Relaxed surfaces of LiV4O10 (C2/m)

Miller indices refer to the conventional cell with roughly a = 11.4 Å, b = 3.6 Å, c = 9.3 Å, beta = 101.7°. A slab's termination, or an adsorbate's site, needn't be the most stable one. Unless it was free, the lattice is the bulk crystal's, which may come from another functional.

A (001) slab (4 Li, 40 O and 16 V atoms), relaxed in r2SCAN with the first 28 atoms held:
60
Lattice="3.6403 0 0 0 11.4381 0 0 0 31.0615" pbc="T T F"
O 0 1.437 12.38
O 1.82 4.355 12.422
O 1.82 7.156 12.38
O 0 10.074 12.422
V 0 1.717 13.946
V 1.82 7.436 13.946
V 1.82 4.084 13.994
V 0 9.803 13.994
O 1.82 2.072 14.349
O 0 3.667 14.266
O 0 7.791 14.349
O 1.82 9.386 14.266
O 0 0.035 14.63
O 1.82 5.754 14.63
O 1.82 3.893 16.432
O 0 9.612 16.432
O 0 1.856 16.713
O 1.82 7.575 16.713
O 1.82 0.261 16.796
O 0 5.98 16.796
V 1.82 2.211 17.115
V 1.82 5.563 17.067
V 0 7.93 17.115
V 0 11.282 17.067
O 1.82 5.292 18.64
O 0 11.011 18.64
O 1.82 2.491 18.681
O 0 8.21 18.681
O 0 0.002 7.268
O 1.82 5.721 7.268
O 1.82 2.077 7.556
O 0 3.647 7.557
O 0 7.797 7.558
O 1.82 9.365 7.56
V 0 1.664 7.938
V 1.82 4.06 7.94
V 1.82 7.382 7.94
V 0 9.78 7.943
O 0 1.409 9.51
O 1.82 4.316 9.512
O 1.82 7.127 9.511
O 0 10.035 9.514
Li 0 0.005 10.961
Li 1.82 5.722 10.961
Li 1.82 3.925 20.1
Li 0 9.642 20.1
O 1.82 5.331 21.55
O 0 11.05 21.547
O 1.82 2.52 21.55
O 0 8.238 21.552
V 1.82 2.265 23.121
V 1.82 5.587 23.121
V 0 7.983 23.123
V 0 11.305 23.119
O 1.82 0.282 23.502
O 0 1.85 23.504
O 0 6 23.504
O 1.82 7.57 23.506
O 1.82 3.926 23.794
O 0 9.645 23.793
